Relaxed point defects in SiSrP2 (I-42d)

Each is one defect in a periodic cell, named by the atoms that it adds and removes. Nearby atoms may have rearranged, and its site needn't be the most stable one. Unless it was free, the lattice is the bulk crystal's, which may come from another functional.

Rb in place of one Sr atom (P64RbSi32Sr31, charge -1), relaxed in r2SCAN:
128
Lattice="0 0 15.6861 0 -13.6998 7.843 13.6998 0 7.843" pbc="T T T"
P 1.784 -2.407 2.84
Sr 6.833 -0.001 3.922
P 2.353 -5.141 4.901
P 4.485 -1.715 4.904
Sr 0.007 -10.288 5.894
Si 3.419 -6.852 5.884
Sr 0.033 -3.358 5.857
Sr 6.835 -3.419 5.87
P 1.706 -7.917 6.868
P 5.135 -5.779 6.862
P 8.565 -1.088 6.866
P 1.773 -1.057 6.978
Sr 3.425 -10.255 7.832
Si 6.844 -6.849 7.847
Sr 3.438 -3.432 7.864
Si 6.871 -0.004 7.859
P 1.049 -11.924 8.72
P 12.636 -1.78 8.718
P 5.773 -8.558 8.831
P 1.083 -5.129 8.828
P 7.915 -5.139 8.83
P 5.775 -1.711 8.825
Sr 3.352 -13.66 9.846
Si 6.848 -10.275 9.808
Sr 3.412 -6.859 9.828
Sr 10.276 -6.841 9.825
Si 0.002 -3.432 9.82
Si 6.84 -3.424 9.808
Sr 3.408 -0.013 9.805
Sr 10.336 -0.04 9.839
P 5.138 -11.338 10.795
P 1.711 -9.209 10.788
P 8.566 -9.202 10.788
P 5.125 -4.497 10.79
P 11.978 -4.49 10.79
P 1.702 -2.354 10.817
P 8.55 -2.36 10.794
Sr 6.845 -6.849 11.726
Si 3.441 -10.255 11.791
Si 10.271 -10.275 11.786
Sr 13.694 -6.835 11.769
Si 3.418 -3.423 11.786
Si 10.246 -3.445 11.79
Rb 13.692 -0.001 11.768
P 4.512 -8.517 12.72
P 9.175 -5.182 12.719
P 9.184 -11.988 12.751
P 11.353 -8.567 12.764
P 2.336 -5.132 12.763
P 4.503 -1.71 12.753
P 2.399 -11.91 12.852
P 11.285 -1.79 12.854
Sr 6.85 -10.257 13.728
Si 3.408 -6.85 13.734
Si 10.28 -6.849 13.734
Sr 6.837 -3.444 13.727
Si 3.441 -13.689 13.754
Si 10.246 -0.01 13.755
P 5.182 -12.628 14.698
P 11.974 -12.635 14.691
P 1.682 -7.957 14.669
P 8.578 -7.923 14.74
P 5.109 -5.775 14.741
P 12.005 -5.743 14.669
P 1.71 -1.064 14.688
P 8.505 -1.071 14.7
Sr 3.408 -10.299 15.652
Sr 10.294 -10.286 15.729
Si 6.844 -6.85 15.691
Si 13.698 -6.822 15.679
Sr 3.394 -3.411 15.729
Sr 10.279 -3.4 15.651
Si 13.694 -0.001 15.718
P 5.769 -8.583 16.641
P 7.919 -5.115 16.64
P 1.059 -11.982 16.692
P 7.951 -12.011 16.71
P 12.622 -8.513 16.681
P 1.066 -5.188 16.68
P 5.735 -1.688 16.712
P 12.628 -1.72 16.693
Si 6.845 -10.285 17.644
Si 13.684 -10.253 17.626
Si 0.004 -3.448 17.625
Si 6.844 -3.414 17.645
Sr 3.439 -6.856 17.654
Sr 10.25 -6.845 17.658
P 11.905 -11.293 18.53
P 5.126 -11.355 18.616
P 1.706 -9.189 18.627
P 11.984 -4.511 18.631
P 8.563 -2.344 18.616
P 8.512 -9.182 18.66
P 5.177 -4.517 18.663
Sr 6.858 -13.698 19.61
Si 3.418 -10.275 19.596
Si 10.249 -10.252 19.592
Sr 13.695 -6.865 19.615
Si 3.438 -3.447 19.59
Si 10.27 -3.424 19.596
Sr 13.694 0 19.614
Sr 6.845 -6.848 19.654
P 2.347 -11.992 20.562
P 9.202 -11.983 20.592
P 4.493 -8.569 20.591
P 11.334 -8.557 20.588
P 9.195 -5.13 20.592
P 11.341 -1.708 20.564
Sr 13.653 -10.343 21.545
Si 3.424 -13.691 21.562
Sr 6.852 -10.28 21.558
Si 10.269 -6.846 21.571
Sr 13.68 -3.415 21.579
Si 10.263 -0.008 21.561
P 8.553 -7.919 22.549
P 5.122 -12.61 22.553
P 11.982 -5.782 22.555
P 11.914 -12.644 22.666
Si 6.815 -13.696 23.546
Sr 10.25 -10.265 23.55
Si 13.689 -6.879 23.522
Sr 10.261 -3.443 23.513
Si 13.692 -0.001 23.508
P 7.913 -11.989 24.512
P 12.604 -8.572 24.514
Sr 10.282 -13.686 25.49
Si 13.686 -10.269 25.505
P 11.988 -11.345 26.506
